Relaxed structures from a DFT study of these cases:
- MoCl5 adsorbed on a full inhibitor layer of (dimethylamino)dimethyl(octyl)silane (bound by SiMe2(nOct)(NMe2) + H* → SiC10H23* + C2H7N; 2.7 per nm²) on amorphous Al2O3 with 7.2 OH per nm²
- the reaction O-[C10H23Si]* + MoCl5 → O-MoCl4* + [C10H23Si]Cl at a full inhibitor layer of (dimethylamino)dimethyl(octyl)silane (bound by SiMe2(nOct)(NMe2) + H* → SiC10H23* + C2H7N; 2.7 per nm²) on amorphous Al2O3 with 7.2 OH per nm²
- the reaction O-H* + MoCl5 → O-MoCl4* + HCl at a full inhibitor layer of (dimethylamino)dimethyl(octyl)silane (bound by SiMe2(nOct)(NMe2) + H* → SiC10H23* + C2H7N; 2.7 per nm²) on amorphous Al2O3 with 7.2 OH per nm²
- MoCl5 adsorbed on a full inhibitor layer of (dimethylamino)dimethyl(octyl)silane (bound by SiMe2(nOct)(NMe2) + H* → SiC10H23* + C2H7N; 2.7 per nm²), less one molecule per cell, on amorphous Al2O3 with 7.2 OH per nm²
- the reaction MoCl5 → MoCl4* + Cl* at a full inhibitor layer of (dimethylamino)dimethyl(octyl)silane (bound by SiMe2(nOct)(NMe2) + H* → SiC10H23* + C2H7N; 2.7 per nm²), less one molecule per cell, on amorphous Al2O3 with 7.2 OH per nm²
- the reaction O-H* + MoCl5 → O-MoCl4* + HCl at a full inhibitor layer of (dimethylamino)dimethyl(octyl)silane (bound by SiMe2(nOct)(NMe2) + H* → SiC10H23* + C2H7N; 2.7 per nm²), less one molecule per cell, on amorphous Al2O3 with 7.2 OH per nm²
- the reaction O-[C10H23Si]* + MoCl5 → O-MoCl4* + [C10H23Si]Cl at a full inhibitor layer of (dimethylamino)dimethyl(octyl)silane (bound by SiMe2(nOct)(NMe2) + H* → SiC10H23* + C2H7N; 2.7 per nm²), less one molecule per cell, on amorphous Al2O3 with 7.2 OH per nm²

They can include metastable forms and reference structures, such as a clean host or a free molecule. Learned potentials proposed many of the starting structures, and made any amorphous part.

A slab (Al36C20Cl5H58MoO61Si2, net moment 1 μB), relaxed in r2SCAN+rVV10 with the first 52 atoms held:
183
Lattice="10.3634 0 0 -0.0736 10.699 0 0 0 32.5" pbc="T T F"
H 0.559 4.656 6
H 9.607 0.713 6.199
H 5.632 10.403 6.731
O 0.467 5.129 6.829
O 9.748 10.666 6.761
H 9.216 6.821 7.071
O 5.081 10.394 7.52
H 5.85 3.325 7.611
H 1.074 0.032 7.696
O 8.667 6.339 7.703
O 9.895 2.857 7.856
O 7.309 9.059 7.923
O 7.394 1.112 8.008
O 5.21 2.731 8.013
O 2.407 3.369 8.13
Al 9.449 4.684 8.081
Al 1.776 5.05 8.104
O 2.843 6.349 8.106
Al 8.641 10.293 8.097
O 1.708 0.529 8.281
Al 1.059 2.227 8.485
Al 5.694 1.061 8.626
O 7.882 4.029 8.639
O 9.609 8.793 8.656
Al 8.473 2.212 8.85
Al 5.698 9.097 8.78
Al 8.071 7.672 8.858
O 3.776 9.044 9.201
Al 3.864 3.176 9.336
O 0.419 4.942 9.326
O 9.387 0.712 9.424
Al 3.141 7.388 9.432
O 4.031 1.361 9.509
O 6.329 7.542 9.528
Al 2.936 10.63 9.5
O 5.972 10.427 9.972
Al 6.879 4.149 10.114
O 0.801 2.328 10.245
O 5.134 4.168 10.174
Al 10.305 8.272 10.16
O 1.593 7.613 10.329
O 9.011 7.104 10.36
O 7.605 2.534 10.503
O 2.728 4.054 10.619
Al 0.226 0.58 10.739
O 4.096 6.629 10.674
Al 0.954 4.024 10.781
O 1.936 10.629 10.955
O 7.274 5.504 11.122
Al 5.875 6.843 11.183
O 9.971 9.604 11.252
Al 4.009 4.947 11.604
Al 5.893 10.122 11.641
Al 8.89 5.934 11.703
O 10.053 4.546 11.956
Al 8.019 1.819 12.087
Al 1.985 7.267 12.083
O 9.747 1.329 12.215
O 6.376 8.447 12.189
O 4.391 10.532 12.494
O 6.895 0.554 12.573
O 2.466 5.644 12.56
O 5.236 5.966 12.617
O 0.263 7.427 12.669
Al 2.555 10.393 12.691
O 4.515 3.567 12.769
Al 10.092 9.129 12.899
O 2.734 8.53 13.062
O 7.639 3.122 13.186
O 2.305 1.433 13.315
O 8.608 5.932 13.516
O 0.882 10.225 13.532
Al 0.406 1.206 13.712
Al 3.49 2.59 13.829
Al 6.013 3.333 13.78
Al 9.665 4.366 13.814
Al 7.06 8.502 13.87
Al 5.333 0.231 14.04
O 8.812 8.634 13.973
Al 2.262 5.352 14.305
Al 5.128 6.135 14.321
O 0.292 2.915 14.356
O 5.069 1.91 14.498
O 0.544 5.513 14.536
Al 9.958 7.043 14.462
H 1.232 3.254 14.675
O 2.622 3.739 14.8
O 3.489 6.563 14.848
O 6.485 7.143 14.801
O 6.603 9.986 14.776
O 9.422 0.907 14.939
O 6.043 4.711 14.917
Al 2.854 8.326 14.937
O 3.854 9.994 14.89
Al 7.634 5.633 15.11
O 0.988 8.054 15.179
O 8.646 4.141 15.35
Al 8.034 10.649 15.636
Al 9.147 2.511 15.846
H 3.792 10.166 15.845
O 8.853 6.745 15.942
H 0.823 8.285 16.102
H 1.63 0.302 16.335
O 7.591 1.56 16.317
H 2.661 1.757 16.423
H 8.574 7.584 16.365
O 3.068 8.5 16.692
H 6.793 1.845 16.778
O 8.494 9.416 16.776
C 2.132 1.002 17.012
O 10.101 2.553 17.269
H 3.851 5.588 17.263
H 0.918 6.214 17.466
H 5.799 7.412 17.518
H 2.871 0.431 17.582
H 6.163 5.705 17.746
H 8.651 9.658 17.69
Si 0.898 1.838 18.142
Cl 5.197 2.79 18.071
C 4.086 6.207 18.136
Si 2.894 7.666 18.074
H 0.392 7.775 18.112
C 5.584 6.548 18.162
C 1.15 6.986 18.206
H 2.292 3.772 18.309
H -0.004 10.277 18.719
H 3.843 5.58 19.005
C 1.864 3.133 19.092
H 7.683 8.173 19.083
H 1 6.546 19.193
H 8.196 6.506 19.199
C 0.156 0.523 19.265
Cl 8.063 3.697 19.265
Cl 6.568 0.223 19.389
H 4.116 9.366 19.414
H 2.719 2.607 19.54
C 3.164 8.839 19.507
H 2.371 9.59 19.531
H 9.529 0.798 19.634
C 6.088 6.819 19.574
H 0.286 4.464 19.717
C 7.543 7.254 19.668
Mo 6.452 2.391 20.002
H 5.462 7.585 20.043
H 0.784 0.329 20.137
C 1.183 3.998 20.146
H 5.942 5.914 20.178
H 1.844 4.834 20.413
H 3.156 8.322 20.47
H 9.689 8.709 20.626
H 10.06 7.018 20.908
C 7.975 7.495 21.109
H 0.083 2.475 21.223
Cl 4.74 3.144 21.223
C 9.445 7.852 21.267
C 0.805 3.273 21.431
H 7.357 8.295 21.537
H 7.759 6.596 21.704
H 1.696 2.777 21.84
Cl 7.598 1.859 21.929
H 9.641 4.629 22.108
H 1.228 9.354 22.254
C 0.228 4.217 22.477
H 1.564 7.647 22.533
H 0.904 5.073 22.59
C 9.83 8.172 22.705
C 0.947 8.489 22.861
H 9.23 9.017 23.059
H 9.565 7.32 23.341
H 9.688 2.703 23.695
C -0.009 3.56 23.832
H 1.207 8.709 23.898
H 0.939 3.153 24.206
H 8.888 5.01 24.447
H 0.819 6.104 24.549
C 9.765 4.506 24.875
C 0.386 5.552 25.389
H 9.393 3.928 25.728
H 1.222 5.04 25.879
H 9.3 7.09 25.871
C 10.107 6.536 26.357
H 0.466 7.262 26.733
H 9.677 6.016 27.217

A slab (Al36C20H58O61Si2), relaxed in r2SCAN+rVV10 with the first 52 atoms held:
177
Lattice="10.3634 0 0 -0.0736 10.699 0 0 0 32.5" pbc="T T F"
H 0.559 4.656 6
H 9.607 0.713 6.199
H 5.632 10.403 6.731
O 0.467 5.129 6.829
O 9.748 10.666 6.761
H 9.216 6.821 7.071
O 5.081 10.394 7.52
H 5.85 3.325 7.611
H 1.074 0.032 7.696
O 8.667 6.339 7.703
O 9.895 2.857 7.856
O 7.309 9.059 7.923
O 7.394 1.112 8.008
O 5.21 2.731 8.013
O 2.407 3.369 8.13
Al 9.449 4.684 8.081
Al 1.776 5.05 8.104
O 2.843 6.349 8.106
Al 8.641 10.293 8.097
O 1.708 0.529 8.281
Al 1.059 2.227 8.485
Al 5.694 1.061 8.626
O 7.882 4.029 8.639
O 9.609 8.793 8.656
Al 8.473 2.212 8.85
Al 5.698 9.097 8.78
Al 8.071 7.672 8.858
O 3.776 9.044 9.201
Al 3.864 3.176 9.336
O 0.419 4.942 9.326
O 9.387 0.712 9.424
Al 3.141 7.388 9.432
O 4.031 1.361 9.509
O 6.329 7.542 9.528
Al 2.936 10.63 9.5
O 5.972 10.427 9.972
Al 6.879 4.149 10.114
O 0.801 2.328 10.245
O 5.134 4.168 10.174
Al 10.305 8.272 10.16
O 1.593 7.613 10.329
O 9.011 7.104 10.36
O 7.605 2.534 10.503
O 2.728 4.054 10.619
Al 0.226 0.58 10.739
O 4.096 6.629 10.674
Al 0.954 4.024 10.781
O 1.936 10.629 10.955
O 7.274 5.504 11.122
Al 5.875 6.843 11.183
O 9.971 9.604 11.252
Al 4.009 4.947 11.604
Al 5.89 10.123 11.64
Al 8.889 5.933 11.704
O 10.052 4.544 11.956
Al 8.017 1.82 12.088
Al 1.987 7.269 12.083
O 9.745 1.328 12.217
O 6.373 8.45 12.19
O 4.388 10.537 12.492
O 6.89 0.557 12.574
O 2.465 5.644 12.556
O 5.238 5.964 12.615
O 0.267 7.43 12.672
Al 2.552 10.395 12.694
O 4.514 3.566 12.768
Al 10.09 9.131 12.899
O 2.735 8.533 13.061
O 7.638 3.124 13.184
O 2.302 1.433 13.315
O 8.61 5.93 13.516
O 0.878 10.226 13.538
Al 0.399 1.206 13.718
Al 3.489 2.589 13.827
Al 6.014 3.336 13.779
Al 9.664 4.363 13.816
Al 7.062 8.506 13.87
Al 5.335 0.236 14.036
O 8.813 8.632 13.969
Al 2.261 5.352 14.3
Al 5.133 6.135 14.319
O 0.293 2.913 14.365
O 5.069 1.913 14.501
O 0.544 5.511 14.533
Al 9.963 7.043 14.462
H 1.237 3.254 14.677
O 2.62 3.739 14.795
O 3.493 6.559 14.839
O 6.488 7.145 14.798
O 6.603 9.992 14.778
O 9.409 0.914 14.949
O 6.046 4.712 14.918
Al 2.863 8.323 14.934
O 3.851 10 14.886
Al 7.638 5.636 15.114
O 1.001 8.046 15.188
O 8.649 4.141 15.355
Al 8.026 10.655 15.648
H 3.791 10.166 15.842
Al 9.165 2.521 15.867
O 8.859 6.75 15.94
H 0.864 8.206 16.131
H 1.734 0.389 16.324
O 7.591 1.572 16.342
H 8.573 7.586 16.364
H 2.737 1.848 16.533
O 3.102 8.485 16.688
O 8.438 9.42 16.796
H 6.854 1.841 16.89
C 2.194 1.058 17.059
H 3.963 5.558 17.194
O 10.114 2.544 17.287
H 1.044 6.119 17.416
H 5.927 7.358 17.469
H 2.909 0.46 17.633
H 8.803 9.668 17.647
H 6.279 5.65 17.702
C 4.201 6.166 18.075
C 5.702 6.496 18.111
H 0.475 7.626 18.144
Si 2.984 7.606 18.051
Si 0.887 1.808 18.174
C 1.265 6.866 18.186
H 2.258 3.736 18.543
H 0.119 10.161 18.607
H 3.956 5.527 18.935
H 7.94 7.912 18.97
C 0.12 0.4 19.168
H 1.146 6.37 19.151
C 1.756 3.066 19.254
H 8.276 6.217 19.263
H 9.431 0.595 19.394
H 4.179 9.318 19.407
C 6.204 6.768 19.524
C 3.244 8.759 19.502
C 7.692 7.071 19.63
H 2.429 9.485 19.557
H 0.079 4.358 19.678
H 2.564 2.563 19.804
H 5.64 7.602 19.953
H 0.631 0.234 20.119
C 0.915 3.901 20.221
H 5.972 5.898 20.152
H 3.271 8.22 20.453
H 1.52 4.735 20.599
H 9.932 8.44 20.59
H 10.138 6.734 20.934
H 10.014 2.383 21.106
C 8.101 7.401 21.06
C 9.593 7.631 21.249
C 0.375 3.14 21.426
H 7.55 8.289 21.395
H 7.781 6.585 21.721
H 1.196 2.593 21.907
H 9.26 4.605 21.967
H 1.495 8.926 22.281
C 10.094 4.073 22.442
H 1.628 7.2 22.605
H 0.461 4.843 22.714
C 9.963 7.957 22.69
C 1.099 8.113 22.894
H 9.448 8.874 22.998
H 9.581 7.162 23.341
H 8.806 2.662 23.417
C 9.588 3.374 23.697
H 1.348 8.327 23.935
H 0.037 2.78 24.134
H 8.324 5.017 24.282
H 0.367 5.697 24.703
C 9.049 4.34 24.751
C 10.129 5.164 25.446
H 8.494 3.783 25.513
H 8.886 6.871 25.931
H 0.453 4.485 25.962
C 9.552 6.167 26.435
H -0.027 6.745 26.927
H 8.971 5.663 27.211

A slab (Al36C20H58O61Si2), relaxed in r2SCAN+rVV10 with the first 52 atoms held:
177
Lattice="10.3634 0 0 -0.0736 10.699 0 0 0 32.5" pbc="T T F"
H 0.559 4.656 6
H 9.607 0.713 6.199
H 5.632 10.403 6.731
O 0.467 5.129 6.829
O 9.748 10.666 6.761
H 9.216 6.821 7.071
O 5.081 10.394 7.52
H 5.85 3.325 7.611
H 1.074 0.032 7.696
O 8.667 6.339 7.703
O 9.895 2.857 7.856
O 7.309 9.059 7.923
O 7.394 1.112 8.008
O 5.21 2.731 8.013
O 2.407 3.369 8.13
Al 9.449 4.684 8.081
Al 1.776 5.05 8.104
O 2.843 6.349 8.106
Al 8.641 10.293 8.097
O 1.708 0.529 8.281
Al 1.059 2.227 8.485
Al 5.694 1.061 8.626
O 7.882 4.029 8.639
O 9.609 8.793 8.656
Al 8.473 2.212 8.85
Al 5.698 9.097 8.78
Al 8.071 7.672 8.858
O 3.776 9.044 9.201
Al 3.864 3.176 9.336
O 0.419 4.942 9.326
O 9.387 0.712 9.424
Al 3.141 7.388 9.432
O 4.031 1.361 9.509
O 6.329 7.542 9.528
Al 2.936 10.63 9.5
O 5.972 10.427 9.972
Al 6.879 4.149 10.114
O 0.801 2.328 10.245
O 5.134 4.168 10.174
Al 10.305 8.272 10.16
O 1.593 7.613 10.329
O 9.011 7.104 10.36
O 7.605 2.534 10.503
O 2.728 4.054 10.619
Al 0.226 0.58 10.739
O 4.096 6.629 10.674
Al 0.954 4.024 10.781
O 1.936 10.629 10.955
O 7.274 5.504 11.122
Al 5.875 6.843 11.183
O 9.971 9.604 11.252
Al 4.009 4.947 11.604
Al 5.887 10.121 11.64
Al 8.89 5.932 11.702
O 10.05 4.543 11.951
Al 8.017 1.817 12.087
Al 1.989 7.271 12.086
O 9.743 1.322 12.217
O 6.378 8.451 12.189
O 4.389 10.531 12.5
O 6.885 0.557 12.577
O 2.469 5.647 12.558
O 5.235 5.969 12.617
O 0.267 7.428 12.672
Al 2.551 10.39 12.694
O 4.526 3.558 12.752
Al 10.09 9.127 12.898
O 2.729 8.536 13.072
O 7.643 3.123 13.183
O 2.306 1.421 13.321
O 8.608 5.928 13.513
O 0.875 10.222 13.542
Al 0.396 1.202 13.719
Al 3.497 2.584 13.808
Al 6.017 3.335 13.776
Al 9.66 4.354 13.808
Al 7.066 8.509 13.87
Al 5.351 0.239 14.036
O 8.816 8.625 13.972
O 0.295 2.91 14.349
Al 2.261 5.355 14.304
Al 5.128 6.142 14.321
O 5.072 1.913 14.496
O 0.539 5.505 14.525
Al 9.959 7.037 14.462
H 1.243 3.25 14.655
O 2.624 3.734 14.762
O 3.487 6.575 14.844
O 6.489 7.149 14.797
O 6.619 9.994 14.786
O 9.406 0.916 14.949
O 6.044 4.716 14.904
O 3.868 9.998 14.902
Al 2.838 8.328 14.952
Al 7.635 5.628 15.1
O 0.988 8.031 15.203
O 8.645 4.134 15.348
Al 8.044 10.647 15.67
Al 9.17 2.512 15.871
O 8.854 6.739 15.946
H 3.817 10.162 15.856
H 0.873 8.222 16.143
O 7.612 1.554 16.382
H 8.574 7.585 16.355
O 2.985 8.518 16.718
O 8.47 9.389 16.793
H 6.944 1.788 17.029
H 1.428 5.346 17.023
H 4.228 6.04 17.071
O 10.155 2.561 17.266
H 2.544 3.992 17.258
H 5.768 6.86 17.253
H 5.798 9.662 17.375
H 5.111 3.95 17.678
C 1.788 4.607 17.748
H 8.776 9.614 17.673
C 4.837 6.609 17.783
H 6.712 4.607 17.95
H 8.776 5.015 18.04
Si 3.894 8.222 18.036
C 5.128 9.627 18.24
H 4.629 10.597 18.346
Si 0.36 3.586 18.393
C 5.766 4.37 18.453
H 2.266 5.155 18.564
H 0.067 6.649 18.721
C 9.378 4.787 18.927
C 5.158 5.681 18.953
H 4.27 2.138 19.112
H 5.756 9.485 19.125
H 6.732 2.574 19.18
H 8.017 7.145 19.334
C 6.009 3.325 19.535
H 4.246 5.47 19.522
C 9.895 6.102 19.506
H 2.139 7.28 19.523
H 1.755 1.915 19.578
H 8.707 4.297 19.643
C 2.813 8.138 19.556
H 2.196 9.036 19.645
H 9.615 8.951 19.638
H 5.853 6.155 19.655
C 0.941 2.587 19.86
C 4.746 2.601 19.987
C 8.809 7.003 20.082
H 0.131 1.974 20.262
H 0.272 5.91 20.295
H 4.016 3.32 20.375
H 6.49 3.799 20.4
H 3.374 0.265 20.537
H 3.413 8.055 20.467
C 9.343 8.36 20.525
H 8.772 0.461 20.705
H 5.803 0.859 20.659
H 1.305 3.227 20.669
H 8.337 6.497 20.934
C 5.027 1.537 21.038
H 7.38 9.152 20.952
H 10.284 8.221 21.071
C 3.804 0.722 21.435
C 8.382 9.151 21.401
C 8.833 10.589 21.634
H 3.032 1.391 21.831
H 9.911 10.606 21.841
H 5.453 2.015 21.929
H 8.252 2.589 21.938
H 4.801 9.644 22.065
H 8.279 8.635 22.363
C 4.048 10.336 22.453
H 7.089 0.461 22.623
H 3.16 9.753 22.708
C 8.167 0.587 22.767
C 8.505 2.068 22.867
H 9.575 2.216 23.041
H 4.517 0.066 23.377
H 8.406 0.085 23.712
H 7.965 2.555 23.68

A slab (Al36C20H58O61Si2), relaxed in r2SCAN+rVV10 with the first 52 atoms held:
177
Lattice="10.3634 0 0 -0.0736 10.699 0 0 0 32.5" pbc="T T F"
H 0.559 4.656 6
H 9.607 0.713 6.199
H 5.632 10.403 6.731
O 0.467 5.129 6.829
O 9.748 10.666 6.761
H 9.216 6.821 7.071
O 5.081 10.394 7.52
H 5.85 3.325 7.611
H 1.074 0.032 7.696
O 8.667 6.339 7.703
O 9.895 2.857 7.856
O 7.309 9.059 7.923
O 7.394 1.112 8.008
O 5.21 2.731 8.013
O 2.407 3.369 8.13
Al 9.449 4.684 8.081
Al 1.776 5.05 8.104
O 2.843 6.349 8.106
Al 8.641 10.293 8.097
O 1.708 0.529 8.281
Al 1.059 2.227 8.485
Al 5.694 1.061 8.626
O 7.882 4.029 8.639
O 9.609 8.793 8.656
Al 8.473 2.212 8.85
Al 5.698 9.097 8.78
Al 8.071 7.672 8.858
O 3.776 9.044 9.201
Al 3.864 3.176 9.336
O 0.419 4.942 9.326
O 9.387 0.712 9.424
Al 3.141 7.388 9.432
O 4.031 1.361 9.509
O 6.329 7.542 9.528
Al 2.936 10.63 9.5
O 5.972 10.427 9.972
Al 6.879 4.149 10.114
O 0.801 2.328 10.245
O 5.134 4.168 10.174
Al 10.305 8.272 10.16
O 1.593 7.613 10.329
O 9.011 7.104 10.36
O 7.605 2.534 10.503
O 2.728 4.054 10.619
Al 0.226 0.58 10.739
O 4.096 6.629 10.674
Al 0.954 4.024 10.781
O 1.936 10.629 10.955
O 7.274 5.504 11.122
Al 5.875 6.843 11.183
O 9.971 9.604 11.252
Al 4.009 4.947 11.604
Al 5.885 10.122 11.641
Al 8.888 5.932 11.701
O 10.055 4.55 11.953
Al 8.014 1.816 12.088
Al 1.992 7.276 12.089
O 9.742 1.325 12.209
O 6.377 8.451 12.189
O 4.387 10.53 12.505
O 6.885 0.553 12.578
O 2.47 5.651 12.558
O 5.236 5.968 12.616
O 0.275 7.436 12.683
Al 2.549 10.389 12.695
O 4.522 3.56 12.755
Al 10.088 9.131 12.899
O 2.734 8.536 13.082
O 7.634 3.119 13.18
O 2.305 1.421 13.32
O 8.615 5.936 13.512
O 0.874 10.224 13.54
Al 0.395 1.205 13.71
Al 3.494 2.585 13.808
Al 6.013 3.334 13.777
Al 9.674 4.369 13.811
Al 7.067 8.511 13.869
Al 5.347 0.238 14.042
O 8.817 8.633 13.976
O 0.297 2.915 14.337
Al 2.266 5.356 14.302
Al 5.131 6.14 14.321
O 5.066 1.913 14.498
O 0.549 5.515 14.539
Al 9.97 7.048 14.473
H 1.244 3.252 14.651
O 2.62 3.735 14.763
O 6.491 7.15 14.794
O 6.615 9.993 14.789
O 9.394 0.922 14.922
O 6.048 4.715 14.905
O 3.493 6.567 14.85
O 3.87 9.995 14.918
Al 2.852 8.322 14.966
Al 7.639 5.631 15.099
O 1.001 8.042 15.222
O 8.649 4.141 15.338
Al 8.046 10.65 15.661
Al 9.165 2.518 15.848
O 8.855 6.744 15.946
H 3.841 10.148 15.875
H 0.885 8.208 16.166
O 7.612 1.559 16.374
H 8.574 7.592 16.353
O 3.036 8.481 16.734
O 8.488 9.398 16.783
H 6.957 1.792 17.034
H 5.735 6.785 17.14
O 10.162 2.544 17.216
H 4.226 5.892 17.172
H 2.929 3.311 17.274
H 1.938 4.753 17.448
H 5.88 9.551 17.426
H 5.538 3.994 17.673
H 8.795 9.614 17.665
C 4.877 6.531 17.78
C 2.264 3.841 17.958
H 7.068 4.774 18.037
Si 3.94 8.145 18.046
C 5.196 9.524 18.28
H 1.988 0.662 18.392
H 9.399 5.273 18.409
H 4.714 10.503 18.382
Si 0.781 2.823 18.466
C 6.118 4.451 18.487
H 2.84 4.14 18.838
C 5.37 5.7 18.966
C 1.338 1.159 19.121
H 4.665 2.188 19.14
H 8.601 7.686 19.146
H 7.147 2.683 19.161
H 0.531 5.769 19.156
H 5.809 9.369 19.175
H 0.476 0.506 19.287
C 9.948 5.255 19.359
H 2.155 7.2 19.489
C 6.404 3.394 19.552
H 4.516 5.409 19.586
H 6.03 6.29 19.615
C 2.852 8.039 19.561
H 2.264 8.955 19.68
C 10.236 3.809 19.78
C 5.183 2.605 20.014
H 9.294 3.306 20.031
H 1.882 1.234 20.064
C 9.056 7.532 20.135
H 10.06 7.968 20.087
H 8.379 10.221 20.325
H 6.883 3.858 20.422
C 9.184 6.04 20.417
H 6.267 0.811 20.477
H 4.461 3.273 20.498
H 8.185 5.606 20.543
H 3.443 7.903 20.471
H 3.834 0.253 20.561
H 0.464 3.812 20.705
C 5.548 1.476 20.97
H 7.16 8.048 21.008
C 8.221 8.244 21.2
H 9.853 1.487 21.332
C 8.463 9.746 21.314
H 0.266 9.792 21.285
C 4.351 0.658 21.436
H 9.688 5.914 21.383
H 6.072 1.89 21.842
H 3.633 1.32 21.935
H 5.323 9.508 21.864
C 9.809 10.105 21.939
H 7.672 10.192 21.925
C 10.002 0.894 22.236
H 8.434 7.792 22.177
C 4.655 10.213 22.366
H 0.622 1.149 22.638
H 3.775 9.658 22.695
H 9.926 9.534 22.868
H 9.249 1.208 22.963
H 5.173 10.58 23.256

A slab (Al36C20H58O61Si2), relaxed in r2SCAN+rVV10 with the first 52 atoms held:
177
Lattice="10.3634 0 0 -0.0736 10.699 0 0 0 32.5" pbc="T T F"
H 0.559 4.656 6
H 9.607 0.713 6.199
H 5.632 10.403 6.731
O 0.467 5.129 6.829
O 9.748 10.666 6.761
H 9.216 6.821 7.071
O 5.081 10.394 7.52
H 5.85 3.325 7.611
H 1.074 0.032 7.696
O 8.667 6.339 7.703
O 9.895 2.857 7.856
O 7.309 9.059 7.923
O 7.394 1.112 8.008
O 5.21 2.731 8.013
O 2.407 3.369 8.13
Al 9.449 4.684 8.081
Al 1.776 5.05 8.104
O 2.843 6.349 8.106
Al 8.641 10.293 8.097
O 1.708 0.529 8.281
Al 1.059 2.227 8.485
Al 5.694 1.061 8.626
O 7.882 4.029 8.639
O 9.609 8.793 8.656
Al 8.473 2.212 8.85
Al 5.698 9.097 8.78
Al 8.071 7.672 8.858
O 3.776 9.044 9.201
Al 3.864 3.176 9.336
O 0.419 4.942 9.326
O 9.387 0.712 9.424
Al 3.141 7.388 9.432
O 4.031 1.361 9.509
O 6.329 7.542 9.528
Al 2.936 10.63 9.5
O 5.972 10.427 9.972
Al 6.879 4.149 10.114
O 0.801 2.328 10.245
O 5.134 4.168 10.174
Al 10.305 8.272 10.16
O 1.593 7.613 10.329
O 9.011 7.104 10.36
O 7.605 2.534 10.503
O 2.728 4.054 10.619
Al 0.226 0.58 10.739
O 4.096 6.629 10.674
Al 0.954 4.024 10.781
O 1.936 10.629 10.955
O 7.274 5.504 11.122
Al 5.875 6.843 11.183
O 9.971 9.604 11.252
Al 4.009 4.947 11.604
Al 5.886 10.122 11.643
Al 8.888 5.934 11.698
O 10.051 4.549 11.948
Al 8.015 1.816 12.087
Al 1.991 7.271 12.087
O 9.743 1.324 12.214
O 6.376 8.452 12.198
O 4.389 10.535 12.509
O 6.89 0.552 12.577
O 2.469 5.645 12.558
O 5.239 5.966 12.617
O 0.272 7.434 12.672
Al 2.551 10.389 12.692
O 4.515 3.564 12.769
Al 10.091 9.131 12.897
O 2.739 8.533 13.072
O 7.631 3.122 13.176
O 2.314 1.42 13.333
O 8.612 5.939 13.505
O 0.877 10.227 13.532
Al 0.401 1.207 13.714
Al 3.497 2.585 13.833
Al 6.014 3.339 13.779
Al 9.67 4.373 13.802
Al 7.068 8.516 13.88
Al 5.348 0.233 14.048
O 8.819 8.637 13.976
O 0.299 2.923 14.323
Al 2.267 5.347 14.303
Al 5.135 6.139 14.321
O 5.077 1.912 14.507
O 0.549 5.515 14.525
Al 9.974 7.047 14.458
H 1.237 3.256 14.653
O 2.622 3.732 14.794
O 3.495 6.549 14.848
O 6.488 7.152 14.807
O 6.63 10.008 14.796
O 9.419 0.933 14.948
O 6.05 4.717 14.916
O 3.901 9.964 14.923
Al 2.868 8.313 14.952
Al 7.643 5.639 15.099
O 1.006 8.049 15.192
O 8.647 4.146 15.328
Al 8.056 10.668 15.666
Al 9.19 2.545 15.858
O 8.865 6.752 15.926
H 3.904 10.047 15.892
H 0.844 8.277 16.116
H 1.997 0.741 16.209
H 8.581 7.593 16.337
O 7.648 1.575 16.402
O 3.116 8.447 16.707
O 8.513 9.422 16.792
H 6.908 1.857 16.939
H 0.744 10.444 17.056
C 1.621 0.473 17.205
O 10.208 2.686 17.214
H 2.815 3.512 17.307
H 4.488 5.694 17.369
H 1.245 5.884 17.35
H 6.078 7.642 17.638
H 8.687 9.627 17.712
H 2.36 10.668 17.729
H 7.075 5.382 17.934
Si 1.025 2.005 18.092
C 1.38 6.635 18.135
H 0.528 7.322 18.075
Si 3.008 7.563 18.07
C 4.437 6.354 18.245
C 2.491 3.145 18.284
H 8.57 7.342 18.425
C 5.79 7.023 18.499
H 3.331 2.611 18.74
C 6.908 6.031 18.809
H 2.271 4.012 18.909
H 4.203 5.692 19.09
H 1.278 6.119 19.094
C 8.23 6.674 19.222
H 9 5.897 19.302
H 5.69 7.712 19.344
H 3.875 9.425 19.499
H 9.892 0.814 19.635
H 9.394 3.351 19.621
H 6.569 5.358 19.607
C 3.047 8.713 19.553
H 2.12 9.288 19.635
C 0.286 1.601 19.771
H 9.927 8.644 20.136
C 9.988 2.839 20.388
H 7.454 8.284 20.442
H 1.036 1.186 20.455
C 8.169 7.457 20.529
H 3.159 8.146 20.482
H 0.401 3.554 20.688
C 9.521 8.022 20.947
H 5.889 3.28 20.992
H 3.407 3.018 21.1
H 10.237 7.2 21.073
H 8.3 1.858 21.276
H 7.919 4.34 21.321
H 7.785 6.809 21.328
C 9.085 2.56 21.585
H 4.193 1.547 21.676
C 4.047 2.611 21.884
H 0.915 9.982 21.891
C 5.381 3.344 21.961
C 8.46 3.838 22.132
H 5.205 4.412 22.139
H 8.782 9.693 22.078
C 9.463 8.846 22.227
H 9.654 2.053 22.375
H 9.263 4.527 22.419
C 0.465 9.357 22.665
H 6.573 1.767 22.812
H 3.506 2.687 22.831
H 1.15 8.527 22.856
H 9.021 8.238 23.024
C 6.287 2.796 23.06
C 7.531 3.642 23.329
H 0.399 9.953 23.577
H 7.208 4.627 23.686
H 5.708 2.728 23.987
H 8.099 3.19 24.15
